Relaxed structures: Pm-3m BaMoO3(110) on P-3m1 Cs2PtC2(10-10)

4 cells of BaMoO3(110) on 3 of Cs2PtC2(10-10), with [1-10] along [1-210]; the film is strained by −1.1% and −3.2% in the plane and +1.8% along its normal. The learned potential PET-MAD placed the film on the substrate, for up to three pairs of terminations. DFT then relaxed up to 6 Å on each side of the interface, with the rest of the substrate held and the rest of the film rigid, and the same atoms of each slab alone.

The interface (20 Ba, 30 C, 30 Cs, 20 Mo, 60 O and 15 Pt atoms), relaxed in r2SCAN+rVV10:
175
Lattice="0 5.6382 0 -15.5961 0 0 0 0 53.76" pbc="T T F"
Cs -11.988 2.84 7.053
Cs -6.789 2.84 7.053
Cs -1.591 2.84 7.053
Pt -15.306 0.009 8.614
C -13.341 0.009 8.625
C -12.074 0.014 8.645
Pt -10.108 0.009 8.614
C -8.142 0.009 8.625
C -6.875 0.014 8.645
Pt -4.909 0.009 8.614
C -2.943 0.009 8.625
C -1.677 0.014 8.645
Cs -14.164 2.823 10.299
Cs -8.965 2.823 10.299
Cs -3.767 2.823 10.299
Cs -11.837 0 11.868
Cs -6.638 0 11.868
Cs -1.439 0 11.868
C -13.631 2.819 13.495
C -12.362 2.819 13.495
Pt -10.397 2.819 13.495
C -8.433 2.819 13.495
C -7.164 2.819 13.495
Pt -5.199 2.819 13.495
C -3.234 2.819 13.495
C -1.965 2.819 13.495
Pt 0 2.819 13.495
Cs -14.157 0 15.123
Cs -8.958 0 15.123
Cs -3.76 0 15.123
Cs -11.837 2.819 16.751
Cs -6.638 2.819 16.751
Cs -1.439 2.819 16.751
C -13.631 0 18.378
C -12.362 0 18.378
Pt -10.397 0 18.378
C -8.433 0 18.378
C -7.164 0 18.378
Pt -5.199 0 18.378
C -3.234 0 18.378
C -1.965 0 18.378
Pt 0 0 18.378
Cs -14.157 2.819 20.006
Cs -8.958 2.819 20.006
Cs -3.76 2.819 20.006
Cs -11.837 0 21.633
Cs -6.638 0 21.633
Cs -1.439 0 21.633
C -13.631 2.819 23.261
C -12.362 2.819 23.261
Pt -10.397 2.819 23.261
C -8.433 2.819 23.261
C -7.164 2.819 23.261
Pt -5.199 2.819 23.261
C -3.234 2.819 23.261
C -1.965 2.819 23.261
Pt 0 2.819 23.261
Cs -14.154 0.015 24.902
Cs -8.941 0.013 24.909
Cs -3.771 0.011 24.891
Cs -11.861 2.865 26.526
Cs -1.365 2.863 26.512
Cs -6.696 2.862 26.6
Pt -5.251 0.057 28.143
C -3.285 0.059 28.104
C -2.015 0.057 28.136
C -13.685 0.073 28.175
C -12.414 0.067 28.184
Pt -10.453 0.068 28.166
C -8.484 0.068 28.183
C -7.214 0.059 28.203
Pt -0.05 0.066 28.161
Cs -3.551 2.904 29.696
Cs -9.261 2.934 29.942
Cs -13.894 2.935 29.973
O -11.702 3.727 32.273
O -7.813 3.822 32.402
O -3.909 3.842 32.438
O -0.011 3.792 32.359
Ba -9.778 5.35 33.646
Ba -13.647 5.353 33.642
Ba -5.868 5.36 33.573
Ba -1.945 5.356 33.606
O -13.658 2.453 33.7
O -9.757 2.451 33.711
O -1.961 2.462 33.741
Mo -11.708 2.597 33.666
Mo -7.807 2.604 33.733
Mo -0.014 2.603 33.709
O -5.861 2.47 33.751
Mo -3.911 2.603 33.756
O -11.712 1.034 35.165
O -7.815 1.026 35.164
O -3.91 1.025 35.165
O -0.004 1.029 35.164
O -11.709 3.82 35.277
O -7.814 3.807 35.32
O -3.91 3.803 35.336
O -0.009 3.812 35.304
Ba -13.652 2.461 36.633
Ba -9.771 2.461 36.637
Ba -1.953 2.462 36.648
O -13.658 5.29 36.625
Mo -11.71 5.298 36.627
O -9.761 5.292 36.626
Mo -7.81 5.303 36.63
O -5.861 5.296 36.63
Mo -3.912 5.306 36.63
O -1.96 5.296 36.627
Mo -0.01 5.302 36.629
Ba -5.865 2.462 36.651
O -11.71 1.045 38.078
O -0.009 1.05 38.08
O -7.813 1.052 38.08
O -3.91 1.054 38.08
O -11.709 3.87 38.112
O -7.811 3.874 38.122
O -3.911 3.877 38.125
O -0.011 3.873 38.118
O -13.659 2.439 39.544
Mo -11.709 2.439 39.544
O -9.76 2.439 39.544
Mo -7.81 2.439 39.544
O -5.861 2.439 39.544
Mo -3.911 2.439 39.544
O -1.962 2.439 39.544
Mo -0.012 2.439 39.544
Ba -13.659 5.258 39.544
Ba -9.76 5.258 39.544
Ba -5.861 5.258 39.544
Ba -1.962 5.258 39.544
O -11.709 1.03 40.995
O -7.81 1.03 40.995
O -3.911 1.03 40.995
O -0.012 1.03 40.995
O -11.709 3.849 40.995
O -7.81 3.849 40.995
O -3.911 3.849 40.995
O -0.012 3.849 40.995
Ba -13.662 2.418 42.438
Ba -9.762 2.418 42.438
Ba -5.864 2.418 42.438
Ba -1.964 2.418 42.438
O -13.659 5.261 42.465
Mo -11.709 5.267 42.454
O -9.76 5.261 42.465
Mo -7.81 5.267 42.454
O -5.861 5.261 42.465
Mo -3.911 5.267 42.454
O -1.962 5.261 42.465
Mo -0.012 5.267 42.454
O -11.71 3.794 43.825
O -7.81 3.794 43.825
O -3.911 3.794 43.825
O -0.012 3.794 43.825
O -11.709 1.002 43.931
O -7.81 1.002 43.931
O -3.911 1.002 43.931
O -0.012 1.002 43.931
O -13.658 2.452 45.323
O -9.759 2.452 45.323
O -5.86 2.452 45.323
O -1.961 2.452 45.323
Mo -11.71 2.62 45.368
Mo -7.811 2.62 45.368
Mo -3.912 2.62 45.368
Mo -0.012 2.62 45.368
Ba -13.66 5.343 45.445
Ba -9.761 5.343 45.445
Ba -5.862 5.343 45.445
Ba -1.963 5.343 45.445
O -11.708 3.816 46.687
O -7.808 3.816 46.687
O -3.909 3.816 46.687
O -0.01 3.816 46.687

The strained slab of Pm-3m BaMoO3(110) alone (20 Ba, 20 Mo and 60 O atoms), relaxed in r2SCAN+rVV10:
100
Lattice="0 5.6382 0 -15.5961 0 0 0 0 28" pbc="T T F"
O -11.712 3.897 6.884
O -7.813 3.897 6.884
O -3.914 3.897 6.884
O -0.015 3.897 6.884
Ba -13.662 5.406 8.07
Ba -9.762 5.406 8.07
Ba -5.863 5.406 8.07
Ba -1.964 5.406 8.07
O -13.661 2.494 8.197
O -9.762 2.494 8.197
O -5.863 2.494 8.197
O -1.964 2.494 8.197
Mo -11.712 2.664 8.175
Mo -7.813 2.664 8.175
Mo -3.914 2.664 8.175
Mo -0.015 2.664 8.175
O -11.712 1.069 9.615
O -7.813 1.069 9.615
O -3.914 1.069 9.615
O -0.015 1.069 9.615
O -11.712 3.852 9.768
O -7.813 3.852 9.768
O -3.914 3.852 9.768
O -0.015 3.852 9.768
Ba -13.661 2.502 11.094
Ba -9.762 2.502 11.094
Ba -5.863 2.502 11.094
Ba -1.964 2.502 11.094
O -13.661 5.335 11.08
Mo -11.712 5.346 11.083
O -9.762 5.335 11.08
Mo -7.813 5.346 11.083
O -5.863 5.335 11.08
Mo -3.914 5.346 11.083
O -1.964 5.335 11.08
Mo -0.015 5.346 11.083
O -11.712 1.093 12.534
O -7.813 1.093 12.534
O -3.914 1.093 12.534
O -0.015 1.093 12.534
O -11.712 3.914 12.573
O -7.813 3.914 12.573
O -3.914 3.914 12.573
O -0.015 3.914 12.573
O -13.662 2.485 13.997
Mo -11.712 2.485 13.997
O -9.763 2.485 13.997
Mo -7.813 2.485 13.997
O -5.864 2.485 13.997
Mo -3.914 2.485 13.997
O -1.964 2.485 13.997
Mo -0.015 2.485 13.997
Ba -13.662 5.304 13.997
Ba -9.763 5.304 13.997
Ba -5.864 5.304 13.997
Ba -1.964 5.304 13.997
O -11.712 1.075 15.448
O -7.813 1.075 15.448
O -3.914 1.075 15.448
O -0.015 1.075 15.448
O -11.712 3.894 15.448
O -7.813 3.894 15.448
O -3.914 3.894 15.448
O -0.015 3.894 15.448
Ba -13.664 2.463 16.89
Ba -9.765 2.463 16.89
Ba -5.866 2.463 16.89
Ba -1.967 2.463 16.89
O -13.662 5.307 16.918
Mo -11.712 5.312 16.907
O -9.763 5.307 16.918
Mo -7.813 5.312 16.907
O -5.864 5.307 16.918
Mo -3.914 5.312 16.907
O -1.965 5.307 16.918
Mo -0.015 5.312 16.907
O -11.712 3.839 18.277
O -7.813 3.839 18.277
O -3.914 3.839 18.277
O -0.015 3.839 18.277
O -11.712 1.048 18.383
O -7.813 1.048 18.383
O -3.914 1.048 18.383
O -0.015 1.048 18.383
O -13.661 2.497 19.776
O -9.762 2.497 19.776
O -5.863 2.497 19.776
O -1.964 2.497 19.776
Mo -11.712 2.666 19.821
Mo -7.813 2.666 19.821
Mo -3.914 2.666 19.821
Mo -0.015 2.666 19.821
Ba -13.663 5.388 19.898
Ba -9.764 5.388 19.898
Ba -5.865 5.388 19.898
Ba -1.966 5.388 19.898
O -11.71 3.861 21.14
O -7.811 3.861 21.14
O -3.912 3.861 21.14
O -0.013 3.861 21.14
